Relaxed surfaces of Ni3Se4O15 (C2/m)

Miller indices refer to the conventional cell with roughly a = 8.2 Å, b = 5.5 Å, c = 24.4 Å, beta = 90.1°. A slab's termination, or an adsorbate's site, needn't be the most stable one. Unless it was free, the lattice is the bulk crystal's, which may come from another functional.

A (100) slab (18 Ni, 90 O and 24 Se atoms), relaxed in r2SCAN+rVV10+U:
132
Lattice="5.4617 0 0 0 24.4345 0 0 0 26.5003" pbc="T T F"
O 0 11.7 6.537
O 0 6.416 6.789
O 0 9.08 7.048
O 0 18.562 7.024
O 0 21.374 7.25
O 0 0.185 7.294
O 0 3.014 7.303
Se 0 10.716 7.785
Se 0 7.526 7.927
Se 0 19.907 7.887
Se 0 1.597 8.045
O 1.34 10.71 8.734
O 4.122 10.71 8.734
O 1.343 7.621 8.869
O 4.119 7.621 8.869
O 1.405 19.828 8.921
O 4.057 19.828 8.921
Ni 2.731 12.114 9.023
O 1.413 1.592 9.07
O 4.049 1.592 9.07
O 1.35 13.607 9.111
O 4.112 13.607 9.111
O 1.365 16.787 9.113
O 4.097 16.787 9.113
Ni 2.731 18.288 9.127
Ni 2.731 6.263 9.245
Ni 2.731 0.073 9.339
Ni 2.731 21.324 9.265
Ni 2.731 3.098 9.36
O 1.374 4.682 9.424
O 4.088 4.682 9.424
O 1.395 22.919 9.392
O 4.066 22.919 9.392
Se 0 13.622 10.02
Se 0 16.791 9.992
Se 0 22.898 10.342
Se 0 4.685 10.412
O 0 15.209 10.851
O 2.731 11.887 10.993
O 2.731 18.378 11.125
O 2.731 6.491 11.199
O 0 12.56 11.234
O 0 17.88 11.185
O 2.731 21.151 11.243
O 0 21.498 11.175
O 0 24.262 11.232
O 2.731 0.194 11.318
O 2.731 2.98 11.339
O 0 3.312 11.285
O 0 6.059 11.282
O 2.731 9.192 11.279
Se 2.731 19.727 12.03
Se 2.731 10.762 12.144
Se 2.731 1.58 12.169
Se 2.731 7.701 12.268
O 1.375 19.695 13.022
O 4.086 19.695 13.022
O 1.367 1.569 13.143
O 4.095 1.569 13.143
O 1.391 10.736 13.058
O 4.071 10.736 13.058
O 1.386 7.772 13.17
O 4.075 7.772 13.17
Ni 0 18.109 13.194
Ni 0 21.267 13.189
Ni 0 3.142 13.312
Ni 0 6.3 13.306
Ni 0 12.205 13.25
O 1.386 16.637 13.33
O 4.075 16.637 13.33
Ni 0 24.422 13.25
O 1.391 13.673 13.443
O 4.071 13.673 13.443
O 1.367 22.841 13.357
O 4.095 22.841 13.357
O 1.375 4.714 13.478
O 4.086 4.714 13.478
Se 2.731 16.709 14.233
Se 2.731 22.829 14.331
Se 2.731 13.648 14.356
Se 2.731 4.682 14.471
O 2.731 15.217 15.221
O 0 18.35 15.219
O 0 21.098 15.216
O 2.731 21.429 15.162
O 2.731 24.215 15.182
O 0 0.147 15.269
O 0 2.911 15.325
O 2.731 3.258 15.257
O 0 6.529 15.315
O 0 11.849 15.267
O 2.731 17.918 15.301
O 2.731 6.031 15.375
O 2.731 12.522 15.507
O 0 9.2 15.65
Se 0 19.724 16.088
Se 0 1.511 16.158
Se 0 7.618 16.508
Se 0 10.787 16.48
O 1.395 1.49 17.109
O 4.066 1.49 17.109
O 1.374 19.727 17.076
O 4.088 19.727 17.076
Ni 2.731 21.311 17.14
Ni 2.731 3.085 17.235
Ni 2.731 24.336 17.161
Ni 2.731 18.146 17.255
Ni 2.731 6.121 17.373
O 1.365 7.622 17.388
O 4.097 7.622 17.388
O 1.35 10.802 17.389
O 4.112 10.802 17.389
O 1.413 22.817 17.431
O 4.049 22.817 17.431
Ni 2.731 12.295 17.477
O 1.405 4.581 17.579
O 4.057 4.581 17.579
O 1.343 16.788 17.632
O 4.119 16.788 17.632
O 1.34 13.699 17.767
O 4.122 13.699 17.767
Se 0 22.812 18.455
Se 0 4.502 18.613
Se 0 16.883 18.573
Se 0 13.693 18.716
O 0 21.395 19.197
O 0 24.224 19.206
O 0 3.035 19.25
O 0 5.847 19.476
O 0 15.329 19.453
O 0 17.993 19.711
O 0 12.709 19.964

A (010) slab (24 Ni, 120 O and 32 Se atoms), relaxed in r2SCAN+rVV10+U:
176
Lattice="8.2293 0 0 -0.0378 24.4345 0 0 0 24.8661" pbc="T T F"
O 3.771 7.69 6.594
O 4.421 16.744 6.594
O 4.006 10.684 6.926
O 4.186 13.75 6.926
O 3.835 1.56 6.965
O 4.337 4.702 7.025
O 3.854 19.733 7.025
O 4.357 22.874 6.965
O 1.752 11.786 7.939
O 6.44 12.648 7.939
O 1.712 6.567 7.958
Se 2.982 7.619 7.961
Se 5.209 16.815 7.961
O 6.48 17.868 7.958
Se 2.988 10.712 8.14
Se 5.204 13.722 8.14
O 1.834 0.222 8.216
Se 2.827 1.565 8.185
O 1.836 2.91 8.205
O 6.39 3.342 8.189
Se 5.396 4.681 8.204
O 6.369 6.034 8.195
O 2.065 9.168 8.193
O 6.127 15.267 8.193
O 1.823 18.4 8.195
Se 2.796 19.754 8.204
O 1.801 21.092 8.189
O 6.355 21.524 8.205
Se 5.364 22.869 8.185
O 6.357 24.213 8.216
Ni -0.019 12.217 8.527
Ni 0 0 8.699
Ni 0 3.142 8.676
Ni 8.182 6.366 8.671
Ni 0.009 18.068 8.671
Ni 8.191 21.293 8.676
O 3.901 7.539 9.316
O 4.291 16.895 9.316
O 3.69 10.75 9.62
O 4.501 13.685 9.62
O 3.728 1.569 9.654
O 4.539 4.665 9.692
O 8.063 10.674 9.747
O 0.128 13.76 9.747
O 3.653 19.769 9.692
O 4.464 22.866 9.654
O 0.173 4.735 9.828
O 8.018 19.699 9.828
O 8.06 1.577 9.882
O 0.131 22.858 9.882
O 8.195 7.819 9.975
O -0.004 16.615 9.975
Ni 4.115 0 10.906
Ni 4.109 3.127 10.936
Ni 4.11 6.276 10.854
Ni 4.096 12.217 10.921
Ni 4.081 18.159 10.854
Ni 4.082 21.308 10.936
O 2.09 3.33 11.048
O 2.11 6.075 11.018
O 6.074 11.949 11.003
O 2.118 12.485 11.003
O 6.082 18.359 11.018
O 6.101 21.105 11.048
O 6.129 0.191 11.066
O 6.126 2.944 11.082
O 6.101 6.543 11.063
Se 7.164 10.771 11.108
Se 1.027 13.663 11.108
O 2.091 17.891 11.063
O 2.065 21.491 11.082
O 2.063 24.243 11.066
Se 6.978 1.568 11.192
Se 1.242 4.71 11.152
Se 7.173 7.731 11.247
O 6.231 9.246 11.151
O 1.961 15.189 11.151
Se 1.019 16.703 11.247
Se 6.949 19.724 11.152
Se 1.214 22.867 11.192
O 3.858 7.8 12.215
O 4.334 16.635 12.215
O 3.866 1.563 12.343
O 4.325 22.871 12.343
O 4.358 4.724 12.382
O 3.962 10.765 12.424
O 8.077 10.765 12.442
O 0.114 13.67 12.442
O 4.229 13.67 12.424
O 3.834 19.71 12.382
O 7.981 1.563 12.523
O 0.243 4.724 12.485
O 7.948 19.71 12.485
O 0.211 22.871 12.523
O 7.973 7.8 12.651
O 0.219 16.635 12.651
Se 3.058 7.731 13.619
Se 5.134 16.703 13.619
Se 2.863 1.568 13.674
Se 5.357 4.71 13.714
O 2.116 9.246 13.715
O 6.075 15.189 13.715
Se 2.835 19.724 13.714
Se 5.328 22.867 13.674
O 2.014 0.191 13.8
O 2.011 2.944 13.784
O 6.205 3.33 13.818
O 6.224 6.075 13.848
O 1.986 6.543 13.803
Se 3.05 10.771 13.758
Se 5.142 13.663 13.758
O 6.205 17.891 13.803
O 1.967 18.359 13.848
O 1.987 21.105 13.818
O 6.18 21.491 13.784
O 6.177 24.243 13.8
Ni -0.005 3.127 13.93
O 1.959 11.949 13.863
Ni -0.019 12.217 13.945
O 6.232 12.485 13.863
Ni -0.032 21.308 13.93
Ni 0 0 13.96
Ni -0.004 6.276 14.012
Ni 8.196 18.159 14.012
O 4.081 7.819 14.891
O 4.111 16.615 14.891
O 3.946 1.577 14.984
O 4.288 4.735 15.038
O 3.904 19.699 15.038
O 4.246 22.858 14.984
O 3.949 10.674 15.119
O 4.243 13.76 15.119
O 7.842 1.569 15.212
O 0.424 4.665 15.174
O 7.805 10.75 15.246
O 0.386 13.685 15.246
O 7.768 19.769 15.174
O 0.349 22.866 15.212
O 8.015 7.539 15.55
O 0.176 16.895 15.55
Ni 4.115 0 16.167
Ni 4.115 3.142 16.19
Ni 4.068 6.366 16.195
Ni 4.124 18.068 16.195
Ni 4.077 21.293 16.19
Ni 4.096 12.217 16.339
O 5.949 0.222 16.65
Se 6.942 1.565 16.681
O 5.951 2.91 16.662
O 2.276 3.342 16.677
Se 1.281 4.681 16.662
O 2.254 6.034 16.671
O 6.179 9.168 16.673
Se 7.103 10.712 16.726
Se 1.089 13.722 16.726
O 2.012 15.267 16.673
O 5.937 18.4 16.671
Se 6.91 19.754 16.662
O 5.916 21.092 16.677
O 2.241 21.524 16.662
Se 1.25 22.869 16.681
O 2.243 24.213 16.65
O 5.826 6.567 16.908
Se 7.097 7.619 16.905
O 5.867 11.786 16.927
O 2.325 12.648 16.927
Se 1.095 16.815 16.905
O 2.365 17.868 16.908
O 0.222 4.702 17.841
O 7.969 19.733 17.841
O 7.949 1.56 17.901
O 8.121 10.684 17.94
O 0.071 13.75 17.94
O 0.242 22.874 17.901
O 7.886 7.69 18.272
O 0.306 16.744 18.272

A (110) slab (18 Ni, 90 O and 24 Se atoms), relaxed in r2SCAN+rVV10+U with the first 82 atoms held:
132
Lattice="4.9384 0 0 -0.0315 24.4345 0 0 0 29.7279" pbc="T T F"
O 3.596 0.176 11.427
O 0.974 1.548 11.36
O 3.597 2.922 11.43
O 3.562 6.472 11.41
O 1.032 7.711 11.395
O 1.02 10.707 11.387
O 3.543 11.918 11.402
O 3.564 18.414 11.421
O 0.942 19.773 11.354
O 3.567 21.16 11.426
O 3.701 9.194 11.505
O 1.254 13.718 11.545
O 1.24 16.713 11.541
O 1.322 4.652 11.593
O 1.29 22.877 11.588
Se 4.324 1.548 11.911
Se 4.292 19.785 11.906
Se 4.474 7.656 12.016
Se 4.461 10.741 12.01
Se 1.262 13.682 13.167
Se 1.25 16.766 13.161
Se 1.431 4.638 13.271
Se 1.399 22.875 13.266
O 4.433 1.546 13.589
O 4.483 7.709 13.637
O 4.469 10.705 13.632
O 4.401 19.771 13.584
O 2.022 15.229 13.673
O 2.126 21.501 13.747
O 2.156 3.263 13.752
O 4.781 4.65 13.823
O 2.159 6.009 13.756
O 2.18 12.505 13.775
O 4.703 13.716 13.79
O 4.691 16.712 13.782
O 2.161 17.951 13.767
O 4.749 22.875 13.817
O 2.127 24.247 13.75
Ni 3.836 3.098 14.866
Ni 3.827 6.23 14.863
Ni 3.821 12.209 14.864
Ni 3.814 18.189 14.865
Ni 3.805 21.321 14.862
Ni 3.805 24.427 14.864
O 2.892 1.544 15.911
O 2.951 7.707 15.946
O 2.938 10.703 15.938
O 2.86 19.769 15.905
O 0.576 0.172 15.977
O 0.577 2.918 15.981
O 0.542 6.468 15.961
O 0.523 11.914 15.953
O 0.544 18.41 15.972
O 0.547 21.156 15.976
O 3.241 4.648 16.144
O 0.681 9.19 16.055
O 3.172 13.714 16.096
O 3.158 16.71 16.091
O 3.208 22.873 16.139
Se 1.304 1.544 16.462
Se 1.272 19.781 16.456
Se 1.453 7.653 16.566
Se 1.441 10.737 16.561
Se 3.18 13.678 17.718
Se 3.168 16.763 17.712
Se 3.349 4.634 17.822
Se 3.317 22.871 17.817
O 1.413 1.542 18.14
O 1.381 19.767 18.135
O 1.463 7.706 18.187
O 1.449 10.701 18.182
O 3.94 15.225 18.223
O 4.074 3.259 18.302
O 4.077 6.005 18.307
O 4.098 12.501 18.326
O 1.683 13.712 18.34
O 1.67 16.708 18.332
O 4.079 17.947 18.318
O 4.044 21.497 18.298
O 4.045 24.243 18.301
O 1.761 4.646 18.374
O 1.729 22.871 18.368
O 4.429 13.712 6.896
O 4.519 16.715 6.872
O 4.234 4.655 7.074
O 4.224 22.876 7.07
Se 4.38 16.785 8.445
Se 4.342 13.65 8.474
Se 4.49 4.658 8.638
Se 4.469 22.873 8.634
O 2.834 16.911 8.999
O 2.817 13.549 9.082
O 0.345 3.301 9.194
O 0.332 6.025 9.187
O 0.308 12.473 9.186
O 0.013 15.215 9.184
O 0.331 17.952 9.191
O 0.317 21.509 9.188
O 0.318 24.234 9.194
O 2.947 4.665 9.432
O 2.919 22.873 9.414
Ni 1.89 6.145 10.341
Ni 1.891 12.319 10.304
Ni 1.921 18.059 10.3
Ni 1.899 3.195 10.362
Ni 1.866 21.406 10.361
Ni 1.872 24.334 10.356
Ni 0.831 0.085 19.372
Ni 0.836 3.013 19.366
Ni 0.782 6.36 19.428
Ni 0.811 12.1 19.424
Ni 0.813 18.274 19.387
Ni 0.804 21.224 19.366
O 4.723 1.546 20.314
O 4.694 19.754 20.296
O 2.385 0.185 20.534
O 2.386 2.91 20.54
O 2.372 6.467 20.537
O 2.69 9.204 20.543
O 2.395 11.946 20.542
O 2.371 18.394 20.541
O 2.358 21.118 20.534
O 4.825 10.87 20.646
O 4.807 7.508 20.729
Se 3.172 1.546 21.093
Se 3.152 19.761 21.09
Se 3.261 7.634 21.283
Se 3.299 10.769 21.254
O 3.417 1.543 22.658
O 3.407 19.764 22.654
O 3.213 10.707 22.832
O 3.123 7.704 22.856

A (001) slab (12 Ni, 60 O and 16 Se atoms, net moment 0.2 μB), relaxed in r2SCAN+rVV10+U with the first 62 atoms held:
88
Lattice="5.4617 0 0 0 8.2293 0 0 0 38.4145" pbc="T T F"
O 1.393 0.247 11.532
O 4.069 0.247 11.532
Se 2.731 1.265 11.544
O 1.338 4.362 11.532
O 4.124 4.362 11.532
Se 0 5.38 11.544
O 2.731 2.136 12.918
O 0 6.251 12.918
Ni 0 0.037 13.082
Ni 2.731 4.152 13.082
O 0 2.053 13.261
O 2.731 6.168 13.261
Se 0 2.925 14.635
O 1.338 3.944 14.636
O 4.124 3.944 14.636
Se 2.731 7.04 14.635
O 1.393 8.059 14.636
O 4.068 8.059 14.636
O 0 2.051 16.007
O 2.731 6.166 16.007
Ni 0 0.038 16.188
Ni 2.731 4.152 16.188
O 2.731 2.139 16.369
O 0 6.254 16.369
O 1.393 0.246 17.741
O 4.068 0.246 17.741
Se 2.731 1.265 17.742
O 1.338 4.361 17.741
O 4.124 4.361 17.741
Se 0 5.38 17.742
O 2.731 2.137 19.116
O 0 6.252 19.116
Ni 0 0.038 19.295
Ni 2.731 4.153 19.295
O 0 2.054 19.458
O 2.731 6.169 19.458
Se 0 2.925 20.833
O 1.338 3.943 20.845
O 4.124 3.943 20.845
Se 2.731 7.039 20.833
O 1.393 8.058 20.845
O 4.069 8.058 20.845
O 0 2.051 22.204
O 2.731 6.165 22.204
Ni 0 0.049 22.427
Ni 2.731 4.164 22.427
O 2.731 2.179 22.665
O 0 6.294 22.665
O 1.386 0.181 23.905
O 4.076 0.181 23.905
Se 2.731 1.085 23.85
O 1.345 4.296 23.905
O 4.117 4.296 23.905
Se 0 5.2 23.85
O 2.731 2.012 25.387
O 0 6.127 25.387
O 1.384 0.197 26.9
O 4.078 0.197 26.9
Se 2.731 1.101 26.934
O 1.347 4.312 26.9
O 4.115 4.312 26.9
Se 0 5.215 26.934
O 0 2.255 7.025
Se 0 2.995 8.47
O 1.315 4.013 8.538
O 4.147 4.013 8.538
Se 2.731 7.128 8.485
O 1.386 8.108 8.551
O 4.075 8.108 8.551
O 0 2.029 9.803
O 2.731 6.138 9.819
Ni 2.731 4.147 9.937
Ni 0 0.063 9.953
O 2.731 2.143 10.173
O 0 6.279 10.185
O 2.731 2.226 28.089
O 0 6.316 28.107
Ni 0 0.063 28.415
Ni 2.731 4.212 28.387
O 0 2.046 28.574
O 2.731 6.169 28.587
O 1.347 4.033 29.792
O 4.114 4.033 29.792
O 1.417 8.154 29.832
O 4.044 8.154 29.832
Se 0 3.046 29.893
Se 2.731 7.13 29.922
O 2.731 6.401 31.368

A (001) slab (12 Ni, 60 O and 16 Se atoms), relaxed in r2SCAN+rVV10+U:
88
Lattice="5.4617 0 0 0 8.2293 0 0 0 38.4145" pbc="T T F"
O 2.731 1.74 6.872
O 0 6.16 7.129
Ni 0 8.001 7.319
Se 2.731 1.21 8.384
O 1.336 4.31 8.523
O 4.126 4.31 8.523
O 1.387 0.177 8.581
O 4.075 0.177 8.581
Se 0 5.249 8.562
O 2.731 2.143 9.706
O 0 6.243 9.864
Ni 2.731 4.149 9.982
Ni 0 8.211 10.177
O 0 1.979 10.27
O 2.731 6.161 10.256
Se 0 2.889 11.622
O 1.351 3.887 11.605
O 4.111 3.887 11.605
Se 2.731 7 11.647
O 1.397 8.026 11.681
O 4.065 8.026 11.681
O 0 2.028 13.004
O 2.731 6.109 13.006
Ni 2.731 4.112 13.196
Ni 0 0.026 13.256
O 2.731 2.132 13.463
O 0 6.264 13.469
Se 0 5.154 14.64
O 1.387 0.148 14.724
O 4.075 0.148 14.724
Se 2.731 1.054 14.661
O 1.346 4.251 14.686
O 4.116 4.251 14.686
O 2.731 1.984 16.195
O 0 6.078 16.181
O 1.385 0.162 17.703
O 4.077 0.162 17.703
Se 2.731 1.066 17.74
O 1.347 4.272 17.699
O 4.114 4.272 17.699
Se 0 5.175 17.731
O 2.731 2.165 18.919
O 0 6.278 18.906
Ni 0 0.017 19.208
Ni 2.731 4.135 19.207
O 0 1.988 19.496
O 2.731 6.104 19.509
Se 0 3.087 20.674
O 1.346 3.991 20.712
O 4.116 3.991 20.712
Se 2.731 7.207 20.684
O 1.384 8.11 20.715
O 4.078 8.11 20.715
O 0 2.169 22.22
O 2.731 6.304 22.234
O 1.344 4.004 23.69
O 4.118 4.004 23.69
O 1.385 8.131 23.729
O 4.077 8.131 23.729
Se 0 3.099 23.753
Se 2.731 7.227 23.774
O 2.731 6.118 24.946
O 0 2.02 24.952
Ni 0 0.04 25.218
Ni 2.731 4.127 25.158
O 2.731 2.125 25.411
O 0 6.273 25.409
O 1.334 4.356 26.733
O 4.128 4.356 26.733
O 1.38 0.265 26.81
O 4.082 0.265 26.81
Se 2.731 1.264 26.793
Se 0 5.382 26.768
O 2.731 2.173 28.144
Ni 2.731 4.17 28.237
O 0 6.22 28.158
Ni 0 0.004 28.433
O 2.731 6.138 28.55
O 0 2.01 28.709
O 1.344 3.975 29.834
O 4.118 3.975 29.834
Se 2.731 7.133 29.852
O 1.395 8.071 29.891
O 4.067 8.071 29.891
Se 0 2.942 30.03
Ni 2.731 4.38 31.096
O 2.731 6.222 31.285
O 0 2.412 31.543

A (100) slab (30 Ni, 150 O and 40 Se atoms), relaxed in r2SCAN+rVV10+U with the first 82 atoms held:
220
Lattice="5.4617 0 0 0 24.4345 0 0 0 34.7295" pbc="T T F"
O 1.384 13.71 13.393
O 4.078 13.71 13.393
O 1.386 16.705 13.381
O 4.076 16.705 13.381
O 1.393 4.644 13.467
O 4.069 4.644 13.467
O 1.393 22.869 13.456
O 4.068 22.869 13.456
Se 2.731 13.674 14.296
Se 2.731 16.758 14.286
Se 2.731 4.63 14.485
Se 2.731 22.867 14.475
O 0 6.461 15.233
O 0 11.907 15.219
O 2.731 15.22 15.21
O 0 0.165 15.264
O 0 2.911 15.27
O 0 18.403 15.254
O 0 21.149 15.262
O 2.731 21.491 15.345
O 2.731 3.254 15.353
O 2.731 5.999 15.361
O 0 9.182 15.405
O 2.731 12.496 15.396
O 2.731 17.942 15.382
O 2.731 24.238 15.351
Se 0 1.536 16.14
Se 0 19.773 16.13
Se 0 7.644 16.329
Se 0 10.729 16.318
O 1.338 19.759 17.148
O 4.124 19.759 17.148
O 1.338 1.534 17.159
O 4.124 1.534 17.159
O 1.345 7.697 17.234
O 4.117 7.697 17.234
O 1.347 10.692 17.222
O 4.115 10.692 17.222
Ni 2.731 3.087 17.369
Ni 2.731 6.219 17.363
Ni 2.731 12.198 17.365
Ni 2.731 18.177 17.366
Ni 2.731 21.309 17.36
Ni 2.731 24.415 17.365
O 1.347 13.704 17.508
O 4.115 13.704 17.508
O 1.345 16.699 17.496
O 4.117 16.699 17.496
O 1.338 4.637 17.581
O 4.124 4.637 17.581
O 1.338 22.863 17.571
O 4.124 22.863 17.571
Se 0 13.668 18.411
Se 0 16.752 18.401
Se 0 4.623 18.6
Se 0 22.86 18.59
O 2.731 6.455 19.348
O 2.731 11.9 19.334
O 0 15.214 19.325
O 2.731 0.159 19.378
O 2.731 2.905 19.385
O 2.731 18.397 19.368
O 2.731 21.142 19.376
O 0 3.248 19.468
O 0 5.993 19.476
O 2.731 9.176 19.519
O 0 12.49 19.51
O 0 17.935 19.496
O 0 21.485 19.46
O 0 24.231 19.466
Se 2.731 19.767 20.245
Se 2.731 1.53 20.254
Se 2.731 7.638 20.444
Se 2.731 10.722 20.433
O 1.393 1.527 21.273
O 4.068 1.527 21.273
O 1.386 7.691 21.348
O 4.076 7.691 21.348
O 1.384 10.686 21.337
O 4.078 10.686 21.337
O 1.393 19.753 21.263
O 4.069 19.753 21.263
O 0 11.695 6.521
O 0 6.412 6.768
O 0 9.076 7.038
O 0 18.548 7.059
O 0 0.153 7.26
O 0 2.982 7.272
O 0 21.36 7.254
Se 0 10.716 7.772
Se 0 7.519 7.909
Se 0 19.901 7.909
Se 0 1.563 8.012
O 1.341 10.712 8.719
O 4.12 10.712 8.719
O 1.344 7.605 8.852
O 4.118 7.605 8.852
O 1.402 19.832 8.949
O 4.06 19.832 8.949
O 1.412 1.561 9.038
O 4.05 1.561 9.038
Ni 2.731 12.12 9.014
O 1.351 13.617 9.101
O 4.111 13.617 9.101
Ni 2.731 6.241 9.209
O 1.367 16.798 9.157
O 4.095 16.798 9.157
Ni 2.731 18.297 9.173
Ni 2.731 0.049 9.323
Ni 2.731 3.066 9.322
Ni 2.731 21.321 9.286
O 1.376 4.652 9.38
O 4.086 4.652 9.38
O 1.386 22.907 9.403
O 4.075 22.907 9.403
Se 0 13.629 10.009
Se 0 16.801 10.034
Se 0 4.646 10.364
Se 0 22.894 10.366
O 0 15.201 10.867
O 2.731 11.872 10.98
O 0 3.275 11.239
O 0 6.016 11.24
O 2.731 6.465 11.16
O 0 12.543 11.203
O 0 17.886 11.228
O 2.731 18.418 11.171
O 0 21.514 11.23
O 2.731 0.165 11.299
O 2.731 2.947 11.301
O 2.731 9.173 11.268
O 2.731 21.186 11.264
O 0 24.261 11.252
Se 2.731 1.554 12.143
Se 2.731 10.747 12.132
Se 2.731 19.772 12.069
Se 2.731 7.668 12.235
O 1.387 10.732 13.04
O 4.075 10.732 13.04
O 1.377 1.551 13.13
O 4.085 1.551 13.13
O 1.383 7.722 13.135
O 4.078 7.722 13.135
O 1.38 19.746 13.067
O 4.082 19.746 13.067
Ni 0 6.231 13.247
Ni 0 12.229 13.209
Ni 0 18.166 13.238
Ni 0 3.106 13.268
Ni 0 21.315 13.25
Ni 0 24.416 13.267
Ni 0 3.081 21.479
Ni 0 6.23 21.492
Ni 0 12.168 21.521
Ni 0 18.165 21.483
Ni 0 21.29 21.462
Ni 0 24.415 21.462
O 1.383 16.674 21.595
O 4.078 16.674 21.595
O 1.377 22.846 21.6
O 4.085 22.846 21.6
O 1.38 4.65 21.663
O 4.082 4.65 21.663
O 1.387 13.664 21.689
O 4.075 13.664 21.689
Se 2.731 16.728 22.494
Se 2.731 13.649 22.597
Se 2.731 22.843 22.586
Se 2.731 4.624 22.66
O 2.731 21.45 23.429
O 2.731 24.232 23.431
O 0 0.135 23.477
O 0 2.882 23.5
O 2.731 3.21 23.465
O 0 6.51 23.501
O 0 11.853 23.527
O 2.731 15.223 23.462
O 0 18.38 23.489
O 0 21.122 23.491
O 2.731 5.978 23.558
O 2.731 17.932 23.569
O 2.731 12.525 23.749
O 0 9.195 23.862
Se 0 1.502 24.364
Se 0 19.75 24.366
Se 0 7.596 24.695
Se 0 10.767 24.72
O 1.386 1.489 25.327
O 4.075 1.489 25.327
O 1.376 19.745 25.349
O 4.086 19.745 25.349
Ni 2.731 3.075 25.444
Ni 2.731 21.33 25.408
Ni 2.731 24.347 25.407
Ni 2.731 18.155 25.521
Ni 2.731 6.1 25.557
O 1.367 7.598 25.573
O 4.095 7.598 25.573
O 1.351 10.779 25.628
O 4.111 10.779 25.628
Ni 2.731 12.277 25.716
O 1.412 22.836 25.691
O 4.05 22.836 25.691
O 1.402 4.565 25.781
O 4.06 4.565 25.781
O 1.344 16.791 25.878
O 4.118 16.791 25.878
O 1.341 13.684 26.01
O 4.12 13.684 26.01
Se 0 22.833 26.718
Se 0 4.495 26.82
Se 0 16.877 26.82
Se 0 13.681 26.957
O 0 3.036 27.475
O 0 21.415 27.458
O 0 24.243 27.47
O 0 5.848 27.67
O 0 15.32 27.692
O 0 17.984 27.961
O 0 12.701 28.209
